Cu4PbGeS4Se2 (Cm)

This crystal was modelled from Cu2GeS2Se (Imm2; itself a constructed crystal) by replacing 50% of the Ge by Pb in an ordered pattern.

Method
Structure relaxed by r2SCAN in our DFT code. Relaxed separately: PBEsol (our DFT code) and the machine-learned potential PET-OMat-S.

Computing times, on virtual CPUs of a shared Intel Xeon server
Method | k-points | One run
r2SCAN (our DFT code) | 6×6×5 | 5.4 min on 2 CPUs
r2SCAN (GPAW) | 6×6×5 | not given
PBEsol (our DFT code) | 6×6×5 | 5.4 min on 1 CPU
TM (VASP) | 6×6×5 | not given
r2SCAN+rVV10 (our DFT code) | 6×6×5 | 3 min on 2 CPUs
HSE06 (our DFT code) | 6×6×5 | 4.4 min on 8 CPUs
PET-OMat-S | n/a | under 1 s on 1 CPU
One run is the wall time to compute the 12-atom cell from scratch, at fixed geometry with those k-points, plus any analysis of its bands, orbitals and charges, which differs between methods.

The formation energy's elemental references include the S8 molecule. The density of states is a broadened average over interpolated bands, and can be 20% or more from the value at the Fermi level itself.

Structure
The crystal is monoclinic (Cm). Its primitive cell in POSCAR format:
Cu4PbGeS4Se2
1.0
1.9638 5.8473 2.7034
-1.9638 5.8473 -2.7034
-3.9263 0 5.4056
S Cu Pb Ge Se
4 4 1 1 2
Direct
0.6587 0.9597 0.8538
0.2003 0.4737 0.3614
0.0403 0.3413 0.8538
0.5263 0.7997 0.3614
0.1821 0.1866 0.4996
0.6753 0.677 0.0009
0.323 0.3247 0.0009
0.8134 0.8179 0.4996
0.9695 0.0305 0.9661
0.4787 0.5213 0.4756
0.4012 0.5988 0.8551
0.8586 0.1414 0.399

Properties
Property | r2SCAN | PBEsol | PET-OMat-S
Formation energy (eV/atom) | −0.348 | −0.272 | −0.262
Volume per atom (Å³) | 20.69 | 20.18 | 21.18
Bulk modulus (GPa) | n/a | n/a | 61
Density of states within 0.4 eV of E_F (states/eV per atom) | 0.32 | 0.34 | n/a

It has no band gap in r2SCAN, and the states at the Fermi level are mainly S p and Cu d.

Stability
At 0 K, PET-OMat-S finds no imaginary vibration at the zone centre. Its r2SCAN energy of mixing from Cu2GeS2Se and Cu2PbS2Se in the Imm2 structure is +12 meV/atom.